Relaxed structures from a DFT study of these cases:
- dichlorobis(cyclopentadienyl)hafnium adsorbed on a full inhibitor layer of acetic acid (bound by AcOH + OH* → C2H3O2* + H2O; 3.4 per nm²) on amorphous SiO2 with 4.1 OH per nm²
- the reaction [C2H3O2]* + HfCp2Cl2 → Cl* + [C2H3O2]Hf(C5H5)2Cl (HfCp2Cl2 = dichlorobis(cyclopentadienyl)hafnium) at a full inhibitor layer of acetic acid (bound by AcOH + OH* → C2H3O2* + H2O; 3.4 per nm²) on amorphous SiO2 with 4.1 OH per nm²
- the reaction O-H* + HfCp2Cl2 → O-Hf(C5H5)2Cl* + HCl (HfCp2Cl2 = dichlorobis(cyclopentadienyl)hafnium) at a full inhibitor layer of acetic acid (bound by AcOH + OH* → C2H3O2* + H2O; 3.4 per nm²) on amorphous SiO2 with 4.1 OH per nm²
- the reaction O-H* + HfCp2Cl2 → O-Hf(C5H5)Cl2* + CpH (HfCp2Cl2 = dichlorobis(cyclopentadienyl)hafnium) at a full inhibitor layer of acetic acid (bound by AcOH + OH* → C2H3O2* + H2O; 3.4 per nm²) on amorphous SiO2 with 4.1 OH per nm²
- dichlorobis(cyclopentadienyl)hafnium adsorbed on a full inhibitor layer of acetic acid (bound by AcOH + OH* → C2H3O2* + H2O; 3.4 per nm²), less one molecule per cell, on amorphous SiO2 with 4.1 OH per nm²
- the reaction O-H* + HfCp2Cl2 → O-Hf(C5H5)2Cl* + HCl (HfCp2Cl2 = dichlorobis(cyclopentadienyl)hafnium) at a full inhibitor layer of acetic acid (bound by AcOH + OH* → C2H3O2* + H2O; 3.4 per nm²), less one molecule per cell, on amorphous SiO2 with 4.1 OH per nm²
- the reaction O-H* + HfCp2Cl2 → O-Hf(C5H5)Cl2* + CpH (HfCp2Cl2 = dichlorobis(cyclopentadienyl)hafnium) at a full inhibitor layer of acetic acid (bound by AcOH + OH* → C2H3O2* + H2O; 3.4 per nm²), less one molecule per cell, on amorphous SiO2 with 4.1 OH per nm²
- the reaction [C2H3O2]* + HfCp2Cl2 → Cl* + [C2H3O2]Hf(C5H5)2Cl (HfCp2Cl2 = dichlorobis(cyclopentadienyl)hafnium) at a full inhibitor layer of acetic acid (bound by AcOH + OH* → C2H3O2* + H2O; 3.4 per nm²), less one molecule per cell, on amorphous SiO2 with 4.1 OH per nm²

They can include metastable forms and reference structures, such as a clean host or a free molecule. Learned potentials proposed many of the starting structures, and made any amorphous part.

A slab (C18Cl2H30HfO64Si29), relaxed in r2SCAN+rVV10 with the first 34 atoms held:
144
Lattice="12.0481 0 0 -0.1842 12.0409 0 0 0 30" pbc="T T F"
H 6.495 8.504 6
H 1.397 2.37 6.221
H 5.891 4.253 6.189
H 11.44 11.547 6.235
O 0.269 11.591 6.618
O 0.771 2.226 6.933
O 8.161 3.645 7.092
H 10.633 4.226 7.212
Si 6.606 3.958 7.436
Si 6.571 8.685 7.449
Si 0.771 0.764 7.654
O 7.192 10.182 7.744
H 2.94 4.14 7.884
Si 9.444 3.98 8.027
O 5.941 2.668 8.148
O 7.549 7.546 8.092
O 5.076 8.57 8.086
O 2.237 0.405 8.21
O 6.488 5.182 8.481
O 9.145 0.083 8.704
O 11.695 0.874 8.784
O 9.067 5.368 8.81
O 3.884 10.753 8.875
O 9.703 2.679 8.951
Si 7.654 6.183 8.968
Si 7.948 10.878 9.001
Si 3.326 0.06 9.346
Si 10.2 1.178 9.301
Si 4.285 9.267 9.312
O 8.806 9.659 9.647
O 2.968 8.441 9.835
O 6.863 11.426 10.101
O 5.329 9.28 10.562
O 2.308 11.819 10.685
Si 3.01 4.299 9.327
O 3.022 5.895 9.465
O 4.471 1.162 9.66
Si 5.357 2.516 9.66
O 4.376 3.744 9.99
O 1.795 3.591 10.133
O 7.305 6.464 10.514
Si 2.846 7.022 10.578
O 6.534 2.627 10.781
O 10.34 1.107 10.906
Si 9.196 9.481 11.217
O 1.404 6.773 11.28
O 10.671 10.035 11.492
O 11.736 3.286 11.557
O 4.128 7.037 11.59
Si 1.307 3.322 11.658
O 9.018 7.964 11.731
Si 7.107 11.486 11.713
O 9.037 3.181 11.758
Si 10.454 2.377 11.923
Si 7.675 7.083 11.949
Si 4.977 8.398 11.919
Si 7.602 2.451 11.982
Si 1.996 0.3 12.127
O 7.928 0.872 12.078
O 8.169 10.356 12.092
O 1.969 1.931 12.203
O 0.307 11.841 12.35
O 6.412 7.948 12.516
O 1.744 4.577 12.616
O 5.872 11.29 12.749
Si 1.203 6.111 12.762
Si 11.393 10.641 12.803
O 4.003 9.265 12.871
O 7.981 5.914 13.009
O 2.736 11.624 13.254
O 10.724 1.85 13.414
O 11.734 6.076 13.363
O 0.208 9.393 13.357
O 7.062 2.83 13.47
O 1.938 7.249 13.677
H 5.275 5.226 13.941
Si 3.357 10.289 13.943
O 10.34 11.281 13.875
Si 1.128 8.503 14.343
Si 5.912 11.356 14.39
Si 10.301 0.743 14.504
Si 8.53 5.695 14.51
O 9.18 4.228 14.624
Si 7.372 1.937 14.802
H 4.058 6.201 14.82
O 6.194 0.837 14.876
O 8.758 1.111 14.882
C 4.993 5.656 14.906
Si 11.269 6.509 14.87
O 9.684 6.8 14.856
O 2.273 9.512 14.872
O 7.197 10.45 14.886
O 4.524 10.766 14.942
C 6.085 6.549 15.389
O 0.075 7.803 15.371
H 9.424 3.92 15.524
O 1.603 5.051 15.534
H 4.874 4.816 15.594
O 7.288 5.89 15.555
O 5.984 7.711 15.662
H 9.458 9.718 15.739
O 11.228 0.911 15.813
O 11.475 5.304 15.988
O 7.093 2.849 16.143
C 0.641 4.74 16.197
C 7.464 10.322 16.215
H 11.567 0.129 16.278
H 8.415 8.469 16.399
H 2.479 0.488 16.474
C 8.688 9.523 16.484
H 4.04 9.14 16.775
H 0.042 2.861 16.919
O 9.048 3.35 17.131
O 6.746 10.82 17.05
C 7.844 3.227 17.19
H 1.707 7.86 17.241
C 0.616 3.721 17.277
Cl 0.218 10.408 17.396
H 4.668 11.684 17.4
C 2.799 0.5 17.506
H 1.628 3.416 17.519
H 9.053 9.722 17.488
C 3.627 8.883 17.737
C 4.043 0.049 17.988
C 2.416 8.189 17.983
H 0.096 4.108 18.153
H 6.355 4.35 18.173
C 7.016 3.51 18.397
C 2.024 0.935 18.614
H 1.003 1.283 18.579
H 6.38 2.652 18.62
Hf 2.154 10.513 18.889
C 4.235 9.146 18.989
H 5.18 9.651 19.123
H 7.652 3.755 19.241
C 4.036 0.196 19.402
C 2.258 8.059 19.377
C 2.8 0.773 19.777
H 1.41 7.628 19.886
C 3.385 8.654 20.003
H 4.659 11.977 20.07
H 2.479 0.983 20.784
Cl 0.897 10.504 20.933
H 3.544 8.736 21.067

A slab (C18Cl2H30HfO64Si29), relaxed in r2SCAN+rVV10 with the first 34 atoms held:
144
Lattice="12.0481 0 0 -0.1842 12.0409 0 0 0 30" pbc="T T F"
H 6.495 8.504 6
H 1.397 2.37 6.221
H 5.891 4.253 6.189
H 11.44 11.547 6.235
O 0.269 11.591 6.618
O 0.771 2.226 6.933
O 8.161 3.645 7.092
H 10.633 4.226 7.212
Si 6.606 3.958 7.436
Si 6.571 8.685 7.449
Si 0.771 0.764 7.654
O 7.192 10.182 7.744
H 2.94 4.14 7.884
Si 9.444 3.98 8.027
O 5.941 2.668 8.148
O 7.549 7.546 8.092
O 5.076 8.57 8.086
O 2.237 0.405 8.21
O 6.488 5.182 8.481
O 9.145 0.083 8.704
O 11.695 0.874 8.784
O 9.067 5.368 8.81
O 3.884 10.753 8.875
O 9.703 2.679 8.951
Si 7.654 6.183 8.968
Si 7.948 10.878 9.001
Si 3.326 0.06 9.346
Si 10.2 1.178 9.301
Si 4.285 9.267 9.312
O 8.806 9.659 9.647
O 2.968 8.441 9.835
O 6.863 11.426 10.101
O 5.329 9.28 10.562
O 2.308 11.819 10.685
Si 3.001 4.3 9.326
O 3.009 5.895 9.459
O 4.47 1.165 9.662
Si 5.351 2.522 9.657
O 4.368 3.747 9.987
O 1.79 3.59 10.138
O 7.317 6.458 10.518
Si 2.844 7.021 10.575
O 6.532 2.656 10.768
O 10.336 1.104 10.906
Si 9.198 9.491 11.22
O 1.404 6.77 11.281
O 10.678 10.029 11.506
O 11.737 3.279 11.569
O 4.129 7.031 11.583
Si 1.308 3.316 11.664
O 9.016 7.976 11.738
Si 7.103 11.495 11.712
O 9.039 3.186 11.76
Si 10.451 2.372 11.923
Si 4.976 8.394 11.917
Si 7.592 2.474 11.972
Si 7.679 7.085 11.954
Si 2.001 0.293 12.131
O 7.902 0.894 12.059
O 8.183 10.382 12.094
O 1.971 1.925 12.209
O 0.316 11.828 12.352
O 6.412 7.946 12.508
O 1.743 4.572 12.625
O 5.871 11.288 12.747
Si 1.207 6.11 12.762
Si 11.405 10.631 12.817
O 3.996 9.251 12.872
O 8.001 5.926 13.022
O 2.737 11.609 13.257
O 10.717 1.836 13.414
O 11.74 6.066 13.373
O 0.209 9.381 13.383
O 7.044 2.871 13.455
O 1.942 7.242 13.679
Si 3.357 10.274 13.949
O 10.375 11.285 13.899
Si 1.133 8.486 14.364
Si 5.898 11.384 14.389
Si 10.234 0.732 14.488
H 4.863 5.314 14.453
Si 8.54 5.668 14.515
O 9.187 4.187 14.6
O 6.109 0.885 14.837
O 8.667 1.054 14.765
Si 7.324 1.942 14.767
Si 11.292 6.478 14.891
O 9.701 6.743 14.917
O 2.277 9.5 14.891
O 7.208 10.529 14.905
O 4.53 10.749 14.94
H 9.74 3.995 15.369
C 4.893 5.852 15.406
O 0.09 7.769 15.391
O 7.267 5.742 15.539
H 4.049 6.532 15.467
C 6.182 6.594 15.491
O 6.322 7.783 15.517
O 1.667 5.117 15.603
O 11.009 0.887 15.9
O 11.507 5.21 15.953
H 8.72 8.759 16.022
O 7.161 2.818 16.154
C 0.7 4.696 16.187
H 4.832 5.095 16.188
H 9.586 10.277 16.18
C 7.473 10.455 16.239
H 2.015 11.815 16.357
H 10.521 1.456 16.516
C 8.724 9.713 16.545
H 0.506 2.651 16.614
H 4.303 9.311 16.802
O 6.741 10.981 17.046
O 9.2 2.821 17.109
C 8.007 3.044 17.168
C 0.696 3.577 17.166
H 2.26 7.626 17.286
C 2.49 0.037 17.362
H 4.509 11.747 17.371
H 1.674 3.487 17.631
H 8.821 9.572 17.617
C 3.991 8.94 17.765
H 11.956 3.692 17.907
C 3.612 12.035 17.896
C 2.936 8.036 18.02
H 6.925 4.608 18.075
Cl 0.204 9.605 18.074
H 0.535 0.546 18.295
C 1.606 0.462 18.39
C 7.313 3.626 18.352
H 6.458 3.005 18.62
C 4.596 9.262 19.01
H 5.438 9.926 19.138
Hf 2.308 10.241 19.053
H 8.001 3.721 19.186
C 3.714 0.356 19.265
C 2.868 7.818 19.415
C 2.362 0.672 19.555
H 2.13 7.224 19.931
H 4.539 0.397 19.961
C 3.907 8.564 20.023
H 1.975 0.953 20.521
H 4.099 8.626 21.082
Cl 1.598 10.235 21.346

A slab (C8H20O64Si29), relaxed in r2SCAN+rVV10 with the first 34 atoms held:
121
Lattice="12.0481 0 0 -0.1842 12.0409 0 0 0 27.5" pbc="T T F"
H 6.495 8.504 6
H 1.397 2.37 6.221
H 5.891 4.253 6.189
H 11.44 11.547 6.235
O 0.269 11.591 6.618
O 0.771 2.226 6.933
O 8.161 3.645 7.092
H 10.633 4.226 7.212
Si 6.606 3.958 7.436
Si 6.571 8.685 7.449
Si 0.771 0.764 7.654
O 7.192 10.182 7.743
H 2.94 4.14 7.884
Si 9.444 3.98 8.027
O 5.941 2.668 8.148
O 7.549 7.546 8.092
O 5.076 8.57 8.086
O 2.237 0.405 8.21
O 6.488 5.182 8.481
O 9.145 0.083 8.704
O 11.695 0.874 8.784
O 9.067 5.368 8.81
O 3.884 10.753 8.875
O 9.703 2.679 8.951
Si 7.654 6.183 8.968
Si 7.948 10.878 9
Si 3.326 0.06 9.347
Si 10.2 1.178 9.301
Si 4.285 9.267 9.312
O 8.806 9.659 9.647
O 2.968 8.441 9.835
O 6.863 11.426 10.101
O 5.329 9.28 10.562
O 2.308 11.819 10.685
Si 3.005 4.298 9.329
O 2.999 5.892 9.479
O 4.469 1.165 9.662
Si 5.354 2.52 9.658
O 4.375 3.749 9.988
O 1.796 3.575 10.133
O 7.31 6.465 10.516
Si 2.843 7.026 10.588
O 6.537 2.642 10.769
O 10.34 1.101 10.905
Si 9.201 9.487 11.215
O 1.408 6.789 11.309
O 10.685 10.023 11.484
O 11.742 3.281 11.563
O 4.132 7.041 11.591
O 9.045 3.182 11.748
Si 1.313 3.315 11.66
O 9.018 7.974 11.734
Si 7.106 11.49 11.713
Si 10.458 2.373 11.918
Si 4.976 8.405 11.926
Si 7.602 2.467 11.971
Si 7.678 7.088 11.951
Si 2.006 0.293 12.132
O 7.908 0.885 12.079
O 8.192 10.38 12.092
O 1.971 1.924 12.213
O 0.319 11.828 12.359
O 6.414 7.953 12.518
O 1.752 4.573 12.611
O 5.872 11.271 12.741
Si 1.215 6.105 12.782
Si 11.409 10.619 12.795
O 3.998 9.258 12.889
O 7.997 5.926 13.013
O 2.743 11.616 13.258
O 10.726 1.828 13.404
O 11.753 6.071 13.398
O 0.219 9.37 13.358
O 7.071 2.873 13.454
O 1.956 7.228 13.713
H 5.372 5.244 13.821
O 10.361 11.263 13.876
Si 3.364 10.287 13.967
Si 1.145 8.491 14.357
Si 5.903 11.378 14.385
Si 10.263 0.724 14.48
Si 8.548 5.701 14.512
O 9.211 4.238 14.611
O 6.154 0.881 14.805
O 8.73 1.107 14.841
Si 7.353 1.952 14.772
C 5.052 5.568 14.814
H 4.084 6.058 14.758
Si 11.283 6.513 14.902
O 9.7 6.807 14.872
O 2.261 9.526 14.894
O 7.183 10.485 14.902
O 4.531 10.775 14.954
H 4.984 4.666 15.426
C 6.073 6.489 15.392
O 0.085 7.817 15.397
H 9.43 3.908 15.51
O 1.58 4.918 15.533
O 7.313 5.895 15.56
O 5.894 7.62 15.74
H 9.403 9.54 15.702
O 11.091 0.867 15.868
H 11.835 0.278 16.002
O 11.482 5.316 16.03
O 7.118 2.843 16.133
C 0.613 4.672 16.212
C 7.566 10.495 16.214
H 8.193 8.511 16.447
C 8.644 9.505 16.483
H 11.852 2.897 17.027
O 7.055 11.232 17.018
O 9.104 3.285 17.086
C 7.905 3.134 17.182
C 0.536 3.66 17.302
H 1.512 3.211 17.46
H 9.075 9.682 17.465
H 0.171 4.13 18.216
H 6.379 4.062 18.308
C 7.128 3.28 18.444
H 6.593 2.35 18.645
H 7.789 3.53 19.267

A slab (C8H20O64Si29), relaxed in r2SCAN+rVV10 with the first 34 atoms held:
121
Lattice="12.0481 0 0 -0.1842 12.0409 0 0 0 27.5" pbc="T T F"
H 6.495 8.504 6
H 1.397 2.37 6.221
H 5.891 4.253 6.189
H 11.44 11.547 6.235
O 0.269 11.591 6.618
O 0.771 2.226 6.933
O 8.161 3.645 7.092
H 10.633 4.226 7.212
Si 6.606 3.958 7.436
Si 6.571 8.685 7.449
Si 0.771 0.764 7.654
O 7.192 10.182 7.743
H 2.94 4.14 7.884
Si 9.444 3.98 8.027
O 5.941 2.668 8.148
O 7.549 7.546 8.092
O 5.076 8.57 8.086
O 2.237 0.405 8.21
O 6.488 5.182 8.481
O 9.145 0.083 8.704
O 11.695 0.874 8.784
O 9.067 5.368 8.81
O 3.884 10.753 8.875
O 9.703 2.679 8.951
Si 7.654 6.183 8.968
Si 7.948 10.878 9
Si 3.326 0.06 9.347
Si 10.2 1.178 9.301
Si 4.285 9.267 9.312
O 8.806 9.659 9.647
O 2.968 8.441 9.835
O 6.863 11.426 10.101
O 5.329 9.28 10.562
O 2.308 11.819 10.685
Si 3.007 4.294 9.326
O 3.014 5.891 9.45
O 4.47 1.163 9.66
Si 5.356 2.518 9.661
O 4.374 3.746 9.987
O 1.795 3.593 10.145
O 7.307 6.456 10.518
Si 2.859 7.018 10.563
O 6.526 2.638 10.785
O 10.326 1.1 10.905
Si 9.199 9.487 11.218
O 1.411 6.791 11.262
O 11.719 3.278 11.534
O 10.676 10.023 11.517
O 4.141 7.023 11.57
Si 1.288 3.306 11.66
O 9.013 7.97 11.727
Si 7.101 11.484 11.714
O 9.021 3.185 11.77
Si 10.436 2.375 11.912
Si 7.672 7.088 11.948
Si 4.974 8.39 11.915
Si 7.582 2.456 11.998
Si 2.001 0.282 12.137
O 7.903 0.876 12.072
O 8.179 10.368 12.094
O 1.948 1.916 12.209
O 0.323 11.8 12.368
O 6.411 7.954 12.518
O 1.691 4.572 12.627
Si 1.175 6.114 12.717
O 5.87 11.257 12.747
Si 11.394 10.621 12.837
O 3.974 9.231 12.865
O 8.018 5.938 13.024
O 11.695 6.133 13.295
O 2.748 11.599 13.256
O 10.706 1.86 13.403
O 0.178 9.348 13.403
O 7.05 2.828 13.486
O 1.919 7.177 13.71
O 10.358 11.29 13.904
Si 3.349 10.258 13.952
Si 1.126 8.458 14.364
Si 5.895 11.339 14.388
Si 10.273 0.757 14.499
Si 8.433 5.861 14.57
O 8.709 1.075 14.818
Si 7.324 1.908 14.808
Si 11.28 6.475 14.834
O 6.129 0.826 14.852
O 8.844 4.347 14.935
O 9.71 6.826 14.895
O 2.265 9.474 14.883
O 7.202 10.463 14.899
O 4.538 10.688 14.943
O 7.144 6.489 15.405
O 0.097 7.735 15.412
O 11.617 5.109 15.681
O 11.159 0.871 15.836
H 8.97 8.913 15.798
H 8.833 4.127 15.875
O 5.358 3.833 16.174
C 7.51 10.425 16.227
H 11.181 1.738 16.276
O 7.273 2.66 16.273
H 9.615 10.444 16.367
C 8.8 9.727 16.499
C 7.059 6.372 16.743
C 6.189 3.27 16.834
C 11.278 4.662 16.912
H 4.968 6.51 16.874
H 5.788 8.062 16.982
O 11.083 3.486 17.09
O 6.797 10.93 17.057
C 5.837 7.018 17.296
O 7.907 5.783 17.382
H 8.815 9.38 17.53
H 10.323 6.353 17.754
C 11.181 5.712 17.971
H 0.026 6.338 17.963
C 6.207 3.142 18.321
H 5.83 6.946 18.379
H 6.153 2.084 18.583
H 7.15 3.529 18.706
H 5.37 3.682 18.751
H 11.037 5.25 18.943

A slab (C18Cl2H30HfO64Si29), relaxed in r2SCAN+rVV10 with the first 34 atoms held:
144
Lattice="12.0481 0 0 -0.1842 12.0409 0 0 0 30" pbc="T T F"
H 6.495 8.504 6
H 1.397 2.37 6.221
H 5.891 4.253 6.189
H 11.44 11.547 6.235
O 0.269 11.591 6.618
O 0.771 2.226 6.933
O 8.161 3.645 7.092
H 10.633 4.226 7.212
Si 6.606 3.958 7.436
Si 6.571 8.685 7.449
Si 0.771 0.764 7.654
O 7.192 10.182 7.744
H 2.94 4.14 7.884
Si 9.444 3.98 8.027
O 5.941 2.668 8.148
O 7.549 7.546 8.092
O 5.076 8.57 8.086
O 2.237 0.405 8.21
O 6.488 5.182 8.481
O 9.145 0.083 8.704
O 11.695 0.874 8.784
O 9.067 5.368 8.81
O 3.884 10.753 8.875
O 9.703 2.679 8.951
Si 7.654 6.183 8.968
Si 7.948 10.878 9.001
Si 3.326 0.06 9.346
Si 10.2 1.178 9.301
Si 4.285 9.267 9.312
O 8.806 9.659 9.647
O 2.968 8.441 9.835
O 6.863 11.426 10.101
O 5.329 9.28 10.562
O 2.308 11.819 10.685
Si 3.014 4.289 9.331
O 3.024 5.887 9.452
O 4.471 1.16 9.661
Si 5.361 2.511 9.653
O 4.381 3.738 9.996
O 1.804 3.586 10.155
O 7.296 6.482 10.502
Si 2.853 7.015 10.564
O 6.577 2.62 10.722
O 10.354 1.109 10.913
Si 9.182 9.505 11.232
O 1.404 6.757 11.257
O 11.767 3.246 11.615
O 4.137 7.023 11.572
O 10.623 10.111 11.579
Si 1.336 3.299 11.685
O 9.029 7.977 11.722
Si 7.085 11.494 11.712
O 9.059 3.167 11.788
Si 7.687 7.09 11.931
Si 4.987 8.383 11.913
Si 7.61 2.449 11.951
Si 10.469 2.35 11.97
Si 2.006 0.279 12.136
O 7.931 0.87 12.067
O 8.118 10.34 12.103
O 2.013 1.914 12.229
O 0.307 11.869 12.411
O 6.421 7.939 12.516
O 1.774 4.568 12.636
Si 1.194 6.094 12.73
O 5.833 11.323 12.728
O 4.015 9.23 12.874
Si 11.362 10.698 12.896
O 8.006 5.898 12.954
O 2.748 11.57 13.235
O 6.968 2.86 13.377
O 11.738 5.993 13.352
O 0.177 9.425 13.405
O 10.713 1.855 13.486
O 1.904 7.219 13.674
H 5.552 5.09 13.844
Si 3.372 10.245 13.95
O 10.344 11.363 14.001
Si 1.111 8.497 14.349
H 4.145 6.066 14.382
Si 5.873 11.399 14.37
Si 8.477 5.752 14.486
Si 10.181 0.819 14.615
O 9.049 4.258 14.664
C 5.074 5.59 14.686
O 6.065 0.889 14.831
O 8.615 1.223 14.841
Si 7.207 2.027 14.76
O 9.703 6.778 14.82
Si 11.276 6.451 14.851
O 2.288 9.468 14.868
O 7.166 10.517 14.859
O 4.527 10.745 14.946
H 1.699 0.728 14.951
C 5.97 6.604 15.318
O 0.067 7.752 15.34
H 4.859 4.827 15.438
O 7.276 6.205 15.48
H 9.312 9.301 15.532
H 9.26 4.003 15.583
O 5.625 7.676 15.724
O 11.661 5.285 15.944
C 1.867 0.971 15.986
O 6.915 3.088 15.951
O 10.852 1.003 16.082
C 7.617 10.426 16.142
H 0.984 3.016 16.174
H 7.97 8.367 16.185
C 8.548 9.284 16.308
C 1.489 2.176 16.626
H 10.15 2.232 16.791
H 2.669 11.178 16.78
C 2.472 0.131 16.948
Cl -0.061 10.145 16.897
H 4.861 1.622 17.049
O 7.27 11.199 17.001
C 6.31 3.157 17.18
C 11.764 5.465 17.305
H 9.006 9.304 17.291
Cl 9.569 3.268 17.46
Hf 0.07 0.375 17.609
H 6.409 1.06 17.631
H 9.808 6.316 17.554
H 11.136 7.477 17.601
C 5.706 1.892 17.686
O 6.283 4.214 17.742
O 0.511 4.817 17.923
C 10.83 6.471 17.904
C 1.838 2.074 17.988
C 2.438 0.8 18.19
H 9.144 0.845 18.603
H 5.359 2.048 18.703
H 1.672 2.841 18.728
H 9.821 10.401 18.928
H 10.871 6.394 18.987
H 2.832 0.417 19.118
C 10.076 0.564 19.067
C 10.341 11.289 19.244
C 11.073 1.441 19.58
H 11.033 2.518 19.6
C 11.612 11.331 19.874
C 0.067 0.642 20.108
H 0.178 10.477 20.116
H 0.96 1.012 20.585

A slab (C18ClH29HfO64Si29), relaxed in r2SCAN+rVV10 with the first 34 atoms held:
142
Lattice="12.0481 0 0 -0.1842 12.0409 0 0 0 30" pbc="T T F"
H 6.495 8.504 6
H 1.397 2.37 6.221
H 5.891 4.253 6.189
H 11.44 11.547 6.235
O 0.269 11.591 6.618
O 0.771 2.226 6.933
O 8.161 3.645 7.092
H 10.633 4.226 7.212
Si 6.606 3.958 7.436
Si 6.571 8.685 7.449
Si 0.771 0.764 7.654
O 7.192 10.182 7.744
H 2.94 4.14 7.884
Si 9.444 3.98 8.027
O 5.941 2.668 8.148
O 7.549 7.546 8.092
O 5.076 8.57 8.086
O 2.237 0.405 8.21
O 6.488 5.182 8.481
O 9.145 0.083 8.704
O 11.695 0.874 8.784
O 9.067 5.368 8.81
O 3.884 10.753 8.875
O 9.703 2.679 8.951
Si 7.654 6.183 8.968
Si 7.948 10.878 9.001
Si 3.326 0.06 9.346
Si 10.2 1.178 9.301
Si 4.285 9.267 9.312
O 8.806 9.659 9.647
O 2.968 8.441 9.835
O 6.863 11.426 10.101
O 5.329 9.28 10.562
O 2.308 11.819 10.685
Si 3.005 4.303 9.333
O 2.998 5.897 9.48
O 4.47 1.167 9.663
Si 5.359 2.521 9.665
O 4.377 3.751 9.985
O 1.799 3.603 10.161
O 7.304 6.454 10.519
Si 2.843 7.029 10.59
O 6.525 2.646 10.803
O 10.329 1.089 10.904
Si 9.211 9.481 11.21
O 1.406 6.8 11.314
O 10.698 10.011 11.461
O 11.738 3.259 11.567
O 4.129 7.04 11.595
O 9.048 3.176 11.748
Si 1.304 3.319 11.681
O 9.013 7.966 11.72
Si 7.11 11.474 11.712
Si 10.453 2.351 11.926
Si 7.667 7.092 11.948
Si 4.966 8.411 11.925
Si 7.611 2.457 11.991
Si 2 0.3 12.127
O 7.897 0.873 12.083
O 8.202 10.372 12.089
O 1.985 1.935 12.223
O 0.304 11.859 12.328
O 6.407 7.967 12.514
O 1.702 4.582 12.657
O 5.876 11.229 12.734
Si 1.169 6.124 12.777
Si 11.426 10.622 12.769
O 3.967 9.263 12.863
O 7.967 5.952 13.049
O 0.301 9.386 13.263
O 2.731 11.619 13.251
O 10.689 1.827 13.418
O 11.703 6.104 13.383
O 7.156 2.84 13.51
O 1.918 7.19 13.765
O 10.365 11.237 13.839
H 5.646 5.136 14.025
Si 3.347 10.284 13.957
Si 1.14 8.523 14.347
Si 5.896 11.316 14.375
Si 10.315 0.685 14.504
H 4.103 5.922 14.486
Si 8.38 6.032 14.616
O 6.15 0.823 14.796
Si 7.379 1.846 14.791
C 5.102 5.652 14.818
O 9.672 7.005 14.781
O 8.746 0.997 14.858
Si 11.228 6.617 14.864
O 2.264 9.528 14.897
O 7.173 10.418 14.898
O 4.512 10.763 14.944
H 1.933 0.969 15.147
O 8.863 4.629 15.211
C 5.82 6.878 15.29
O 0.023 7.923 15.353
O 7.172 6.732 15.461
O 5.299 7.916 15.578
H 8.246 4.082 15.731
H 5.022 4.97 15.669
O 11.217 0.801 15.798
O 11.599 5.446 15.949
H 9.421 9.653 15.852
O 7.294 2.785 16.131
C 2.024 1.132 16.209
C 7.474 10.436 16.227
H 1.351 3.256 16.451
H 8.256 8.523 16.528
C 8.612 9.554 16.577
H 4.724 1.963 16.747
C 1.703 2.334 16.889
O 6.847 11.123 16.998
H 2.489 11.187 16.964
C 2.408 0.172 17.162
C 6.477 3.061 17.221
C 11.614 5.568 17.313
H 9.863 2.988 17.424
C 5.468 2.021 17.546
H 10.638 7.457 17.537
Hf 12.014 0.705 17.608
H 5.93 1.035 17.608
H 9.558 6.058 17.597
H 8.965 9.779 17.579
H 8.835 0.509 17.672
O 6.66 4.097 17.788
Cl 11.867 10.333 17.798
O 0.392 4.971 17.945
C 10.54 6.43 17.9
C 10.132 2.258 18.174
C 9.594 0.953 18.299
C 1.925 2.117 18.27
C 2.331 0.775 18.444
H 4.975 2.287 18.476
H 1.798 2.856 19.044
H 10.623 6.426 18.983
C 11.111 2.426 19.177
H 11.685 3.323 19.338
H 2.556 0.29 19.382
C 10.244 0.318 19.376
H 9.893 11.346 19.706
C 11.198 1.215 19.91
H 11.861 1.021 20.74
